Relaxed structures: R-3m Bi(0001) on P4/mmm NbIr(100)

5 cells of Bi(0001) on 8 of NbIr(100), with [10-10] along [001]; the film is strained by +0.9% and −1.6% in the plane and +0.6% along its normal. The learned potential PET-MAD placed the film on the substrate, for up to three pairs of terminations. DFT then relaxed up to 6 Å on each side of the interface, with the rest of the substrate held and the rest of the film rigid, and the same atoms of each slab alone.

The interface (Bi30Ir40Nb40), relaxed in r2SCAN+rVV10:
110
Lattice="0 7.714 0 -11.4116 -3.857 0 0 0 38.4" pbc="T T F"
Nb -8.559 0.002 6.795
Nb -5.706 0.002 6.795
Nb -2.853 0.002 6.795
Nb 0 0.002 6.795
Nb -8.559 3.859 6.795
Nb -5.706 3.859 6.795
Nb -2.853 3.859 6.795
Nb 0 3.859 6.795
Ir -9.985 -1.929 7.992
Ir -7.132 -1.929 7.992
Ir -9.985 1.928 7.992
Ir -7.132 1.928 7.992
Ir -4.279 1.928 7.992
Ir -1.426 1.928 7.992
Ir -4.279 5.785 7.992
Ir -1.426 5.785 7.992
Nb -8.559 0.001 9.514
Nb -5.706 0.001 9.514
Nb -2.853 0.001 9.514
Nb 0 0.001 9.514
Nb -8.559 3.858 9.514
Nb -5.706 3.858 9.514
Nb -2.853 3.858 9.514
Nb 0 3.858 9.514
Ir -9.985 -1.929 10.927
Ir -7.132 -1.929 10.927
Ir -9.985 1.928 10.927
Ir -7.132 1.928 10.927
Ir -4.279 1.928 10.927
Ir -1.426 1.928 10.927
Ir -4.279 5.785 10.927
Ir -1.426 5.785 10.927
Nb -8.559 0 12.348
Nb -5.706 0 12.348
Nb -2.853 0 12.348
Nb 0 0 12.348
Nb -8.559 3.857 12.348
Nb -5.706 3.857 12.348
Nb -2.853 3.857 12.348
Nb 0 3.857 12.348
Ir -9.985 -1.929 13.774
Ir -7.132 -1.929 13.774
Ir -9.985 1.929 13.774
Ir -7.132 1.928 13.774
Ir -4.279 1.929 13.774
Ir -1.426 1.929 13.774
Ir -4.279 5.786 13.774
Ir -1.426 5.786 13.774
Nb -11.408 -3.855 15.204
Nb -8.555 0.001 15.168
Nb -5.705 0.001 15.232
Nb -2.844 -0.004 15.167
Nb -8.553 3.856 15.17
Nb -5.698 3.852 15.215
Nb -2.859 3.852 15.166
Nb -0.002 3.851 15.223
Ir -9.983 -1.923 16.617
Ir -7.117 -1.933 16.617
Ir -9.988 1.917 16.609
Ir -7.123 1.923 16.623
Ir -4.279 1.915 16.622
Ir -1.415 1.924 16.617
Ir -4.284 5.79 16.618
Ir -1.413 5.776 16.608
Nb -8.566 0.001 18.044
Nb -2.841 3.87 18.038
Nb -2.83 -0.021 18.056
Nb -8.575 3.85 18.076
Nb -5.67 -0.009 18.241
Nb -11.397 3.848 18.155
Nb -5.712 3.841 18.181
Nb -0.008 3.844 18.226
Ir -7.145 -1.96 19.407
Ir -9.985 -1.923 19.441
Ir -9.941 1.923 19.414
Ir -7.095 1.944 19.443
Ir -4.255 1.948 19.433
Ir -1.407 1.872 19.419
Ir -1.409 5.803 19.429
Ir -4.295 5.749 19.452
Bi -8.419 -0.018 21.035
Bi -2.688 3.803 21.032
Bi -3.04 -0.035 21.121
Bi -8.56 3.833 21.157
Bi -0.002 1.663 21.834
Bi -0.033 6.099 21.837
Bi -5.67 2.179 21.857
Bi -5.675 5.412 21.891
Bi -10.123 0.08 23.579
Bi -2.897 5.253 23.741
Bi -9.991 3.599 25.836
Bi -5.367 3.629 25.796
Bi -0.951 3.624 25.833
Bi -7.718 -0.246 25.856
Bi -3.168 -0.217 25.897
Bi -10 -1.506 27.48
Bi -5.436 -1.506 27.48
Bi -7.718 2.351 27.48
Bi -3.153 2.351 27.48
Bi -0.871 6.208 27.48
Bi -10.005 1.115 30.033
Bi -5.441 1.115 30.033
Bi -0.876 1.115 30.033
Bi -7.723 4.972 30.033
Bi -3.158 4.972 30.033
Bi -7.722 -0.152 31.641
Bi -3.157 -0.152 31.641
Bi -10.004 3.705 31.641
Bi -5.439 3.705 31.641
Bi -0.875 3.705 31.641

The strained slab of R-3m Bi(0001) alone (Bi30), relaxed in r2SCAN+rVV10:
30
Lattice="0 7.714 0 -11.4116 -3.857 0 0 0 23.04" pbc="T T F"
Bi -9.902 -1.734 6.587
Bi -5.338 -1.734 6.587
Bi -7.62 2.123 6.587
Bi -3.055 2.123 6.587
Bi -0.773 5.98 6.587
Bi -9.903 0.861 8.21
Bi -5.338 0.861 8.21
Bi -0.774 0.861 8.21
Bi -7.621 4.718 8.21
Bi -3.056 4.718 8.21
Bi -7.626 -0.38 10.701
Bi -3.061 -0.38 10.701
Bi -9.908 3.477 10.701
Bi -5.343 3.477 10.701
Bi -0.779 3.477 10.701
Bi -9.907 -1.642 12.31
Bi -5.343 -1.642 12.31
Bi -7.625 2.215 12.31
Bi -3.06 2.215 12.31
Bi -0.778 6.072 12.31
Bi -9.912 0.979 14.863
Bi -5.348 0.979 14.863
Bi -0.783 0.979 14.863
Bi -7.63 4.836 14.863
Bi -3.065 4.836 14.863
Bi -7.629 -0.288 16.471
Bi -3.064 -0.288 16.471
Bi -9.911 3.569 16.471
Bi -5.346 3.569 16.471
Bi -0.782 3.569 16.471

The interface (Bi30Ir40Nb40), relaxed in r2SCAN+rVV10:
110
Lattice="0 7.714 0 -11.4116 -3.857 0 0 0 38.4" pbc="T T F"
Ir -9.981 -1.926 6.822
Ir -7.128 -1.926 6.822
Ir -9.981 1.931 6.822
Ir -7.128 1.931 6.822
Ir -4.275 1.931 6.822
Ir -1.422 1.931 6.822
Ir -4.275 5.788 6.822
Ir -1.422 5.788 6.822
Nb -8.558 0.006 7.977
Nb -5.705 0.006 7.977
Nb -2.852 0.006 7.977
Nb 0.001 0.006 7.977
Nb -8.558 3.863 7.977
Nb -5.705 3.863 7.977
Nb -2.852 3.863 7.977
Nb 0.001 3.863 7.977
Ir -9.984 -1.928 9.527
Ir -7.131 -1.928 9.527
Ir -9.984 1.929 9.527
Ir -7.131 1.929 9.527
Ir -4.279 1.929 9.527
Ir -1.426 1.929 9.527
Ir -4.279 5.786 9.527
Ir -1.426 5.786 9.527
Nb -8.561 0.003 10.951
Nb -5.708 0.003 10.951
Nb -2.855 0.003 10.951
Nb -0.002 0.003 10.951
Nb -8.561 3.86 10.951
Nb -5.708 3.86 10.951
Nb -2.855 3.86 10.951
Nb -0.002 3.86 10.951
Ir -9.985 -1.929 12.385
Ir -7.132 -1.929 12.385
Ir -9.985 1.929 12.385
Ir -7.132 1.928 12.385
Ir -4.279 1.929 12.385
Ir -1.426 1.929 12.385
Ir -4.279 5.786 12.385
Ir -1.426 5.786 12.385
Nb -8.559 0 13.811
Nb -5.706 0 13.811
Nb -2.853 0 13.811
Nb 0 0 13.811
Nb -8.559 3.857 13.811
Nb -5.706 3.857 13.811
Nb -2.853 3.857 13.811
Nb 0 3.857 13.811
Ir -9.986 -1.942 15.204
Ir -7.131 -1.931 15.197
Ir -9.988 1.943 15.215
Ir -7.136 1.938 15.205
Ir -4.276 1.929 15.204
Ir -1.423 1.926 15.224
Ir -4.273 5.783 15.194
Ir -1.424 5.79 15.222
Nb -11.402 -0.006 16.606
Nb -8.565 0.014 16.584
Nb -5.718 0.016 16.598
Nb -2.856 0.01 16.6
Nb -0.007 -0.002 16.649
Nb -8.563 3.846 16.642
Nb -5.696 3.846 16.585
Nb -2.84 3.853 16.623
Ir -7.116 -1.955 18.026
Ir -4.27 5.789 18.025
Ir -9.972 -1.935 18.069
Ir -9.97 1.944 18.084
Ir -7.134 1.94 18.062
Ir -4.294 1.928 18.082
Ir -1.44 1.909 18.105
Ir -1.415 5.791 18.091
Nb -8.487 -0.056 19.297
Nb -0.063 3.834 19.343
Nb -5.625 -0.067 19.421
Nb -2.88 -0.032 19.431
Nb -5.673 3.912 19.399
Nb -2.912 3.879 19.441
Nb -11.362 -3.811 19.486
Nb -8.574 3.924 19.539
Bi -6.801 1.906 21.16
Bi -9.921 1.512 21.31
Bi -1.544 1.951 21.264
Bi -7.091 -1.84 21.419
Bi -1.568 5.8 21.358
Bi -4.273 -0.197 22.108
Bi -4.31 4.169 22.183
Bi -10.041 -3.116 22.328
Bi -8.977 -0.447 23.594
Bi -7.241 3.453 23.773
Bi -7.106 -1.743 25.844
Bi -9.347 2.102 25.835
Bi -0.198 2.145 25.822
Bi -4.847 2.15 25.809
Bi -2.516 5.986 25.851
Bi -9.362 -2.989 27.476
Bi -7.08 0.868 27.476
Bi -2.515 0.868 27.476
Bi -4.798 4.725 27.476
Bi -0.233 4.725 27.476
Bi -9.367 -0.368 30.029
Bi -4.803 -0.368 30.029
Bi -7.085 3.489 30.029
Bi -2.52 3.489 30.029
Bi -0.238 7.346 30.029
Bi -7.083 -1.635 31.637
Bi -9.366 2.222 31.637
Bi -4.801 2.222 31.637
Bi -0.236 2.222 31.637
Bi -2.519 6.079 31.637
